Relaxed surfaces of AsCa4Cl5 (Cmmm)

Miller indices refer to the conventional cell with roughly a = 5.7 Å, b = 17.2 Å, c = 5.7 Å. A slab's termination, or an adsorbate's site, needn't be the most stable one. Unless it was free, the lattice is the bulk crystal's, which may come from another functional.

A (010) slab (2 As, 8 Ca and 10 Cl atoms), relaxed in r2SCAN:
20
Lattice="5.6199 0 0 0 5.7303 0 0 0 29.5236" pbc="T T F"
Cl 0 0 7.607
Cl 2.81 2.865 7.591
Ca 0 2.865 7.673
Ca 0 0 10.411
Cl 2.81 0 10.479
As 0 2.865 10.466
Ca 2.81 2.865 10.465
Cl 2.81 2.865 13.241
Ca 0 2.865 13.315
Cl 0 0 13.411
Cl 0 2.865 16.113
Ca 0 0 16.209
Cl 2.81 0 16.282
Cl 2.81 2.865 19.044
As 0 0 19.058
Ca 2.81 0 19.059
Ca 0 2.865 19.112
Ca 0 0 21.85
Cl 2.81 0 21.933
Cl 0 2.865 21.916
